Relaxed structures: Fm-3m Au(110) on Fm-3m PbF2(111)

5 cells of Au(110) on 4 of PbF2(111), with [001] along [10-1]; the film is strained by +1.4% and −0.7% in the plane and −0.4% along its normal. The learned potential PET-MAD placed the film on the substrate, for up to three pairs of terminations. DFT then relaxed up to 6 Å on each side of the interface, with the rest of the substrate held and the rest of the film rigid, and the same atoms of each slab alone.

The interface (Au40F48Pb24), relaxed in r2SCAN+rVV10:
112
Lattice="4.1675 0 0 0 14.4366 0 0 0 44.8" pbc="T T F"
F 4.166 0.006 7.13
F 2.083 3.616 7.13
F 4.166 7.225 7.13
F 2.083 10.834 7.13
Pb 2.077 1.208 7.793
Pb 4.161 4.817 7.793
Pb 2.077 8.426 7.793
Pb 4.161 12.036 7.793
F 4.167 2.412 8.72
F 2.083 6.021 8.72
F 4.167 9.63 8.72
F 2.083 13.24 8.72
F 2.085 1.206 10.255
F 0.001 4.815 10.255
F 2.085 8.425 10.255
F 0.001 12.034 10.255
Pb 4.164 2.409 11.18
Pb 2.08 6.019 11.18
Pb 4.164 9.628 11.18
Pb 2.08 13.237 11.18
F 0 0 12.05
F 2.084 3.609 12.05
F 0 7.218 12.05
F 2.084 10.828 12.05
F 0 2.406 13.752
F 2.084 6.015 13.752
F 0 9.624 13.752
F 2.084 13.234 13.752
Pb 0 0 14.602
Pb 2.084 3.609 14.602
Pb 0 7.218 14.602
Pb 2.084 10.828 14.602
F 2.084 1.203 15.453
F 0 4.812 15.453
F 2.084 8.421 15.453
F 0 12.031 15.453
F 0 0 17.154
F 2.084 3.609 17.154
F 0 7.218 17.154
F 2.084 10.828 17.154
Pb 2.084 1.203 18.005
Pb 0 4.812 18.005
Pb 2.084 8.421 18.005
Pb 0 12.031 18.005
F 0 2.406 18.856
F 2.084 6.015 18.856
F 0 9.624 18.856
F 2.084 13.234 18.856
F 2.084 1.203 20.557
F 0 4.812 20.557
F 2.084 8.421 20.557
F 0 12.031 20.557
Pb 4.165 2.409 21.425
Pb 2.079 6.015 21.429
Pb 0.001 9.62 21.415
Pb 2.084 13.234 21.415
F 2.08 3.617 22.334
F 4.161 7.217 22.327
F 2.086 10.818 22.31
F 0.003 14.435 22.314
F 4.164 2.377 23.894
F 2.066 6.073 23.907
F 4.159 9.636 23.89
F 2.104 13.201 23.884
Pb 4.152 0.001 24.786
Pb 2.073 3.593 24.811
Pb 4.14 7.202 24.803
Pb 2.119 10.826 24.771
F 2.116 1.178 25.327
F 4.13 4.82 25.275
F 2.077 8.463 25.474
F 4.161 12.016 25.453
Au 1.019 0.345 27.712
Au 1.043 3.222 27.718
Au 1.042 6.092 27.723
Au 1.015 8.977 27.725
Au 1.07 11.885 27.715
Au 3.126 1.785 28.966
Au 3.115 4.655 28.971
Au 3.124 7.529 28.973
Au 3.125 10.432 28.955
Au 3.122 13.339 28.956
Au 1.032 0.33 30.531
Au 1.038 3.216 30.543
Au 1.041 6.105 30.543
Au 1.026 8.996 30.523
Au 1.055 11.882 30.515
Au 3.116 1.77 31.918
Au 3.127 4.662 31.919
Au 3.114 7.557 31.922
Au 3.124 10.441 31.919
Au 3.128 13.32 31.917
Au 1.036 0.332 33.394
Au 1.036 3.219 33.394
Au 1.036 6.107 33.394
Au 1.036 8.994 33.394
Au 1.036 11.881 33.394
Au 3.118 1.776 34.794
Au 3.118 4.663 34.794
Au 3.118 7.55 34.794
Au 3.118 10.438 34.794
Au 3.118 13.325 34.794
Au 1.036 0.329 36.383
Au 1.036 3.216 36.383
Au 1.036 6.104 36.383
Au 1.036 8.991 36.383
Au 1.036 11.878 36.383
Au 3.123 1.772 37.621
Au 3.123 4.659 37.621
Au 3.123 7.546 37.621
Au 3.123 10.434 37.621
Au 3.123 13.321 37.621

The strained slab of Fm-3m Au(110) alone (Au40), relaxed in r2SCAN+rVV10:
40
Lattice="4.1675 0 0 0 14.4366 0 0 0 23.04" pbc="T T F"
Au 1.037 0.338 6.587
Au 1.037 3.224 6.587
Au 1.037 6.113 6.587
Au 1.038 9 6.588
Au 1.037 11.887 6.587
Au 3.121 1.78 7.814
Au 3.121 4.668 7.811
Au 3.121 7.555 7.815
Au 3.121 10.443 7.814
Au 3.121 13.33 7.813
Au 1.035 0.331 9.4
Au 1.037 3.218 9.399
Au 1.036 6.104 9.4
Au 1.036 8.992 9.4
Au 1.036 11.88 9.4
Au 3.119 1.775 10.778
Au 3.12 4.662 10.777
Au 3.119 7.549 10.778
Au 3.119 10.437 10.778
Au 3.119 13.324 10.778
Au 1.035 0.333 12.262
Au 1.035 3.22 12.262
Au 1.035 6.107 12.262
Au 1.035 8.995 12.262
Au 1.035 11.882 12.262
Au 3.117 1.777 13.662
Au 3.117 4.664 13.662
Au 3.117 7.551 13.662
Au 3.117 10.439 13.662
Au 3.117 13.326 13.662
Au 1.035 0.33 15.252
Au 1.035 3.217 15.252
Au 1.035 6.105 15.252
Au 1.035 8.992 15.252
Au 1.035 11.879 15.252
Au 3.121 1.773 16.49
Au 3.121 4.66 16.49
Au 3.121 7.547 16.49
Au 3.121 10.435 16.49
Au 3.121 13.322 16.49
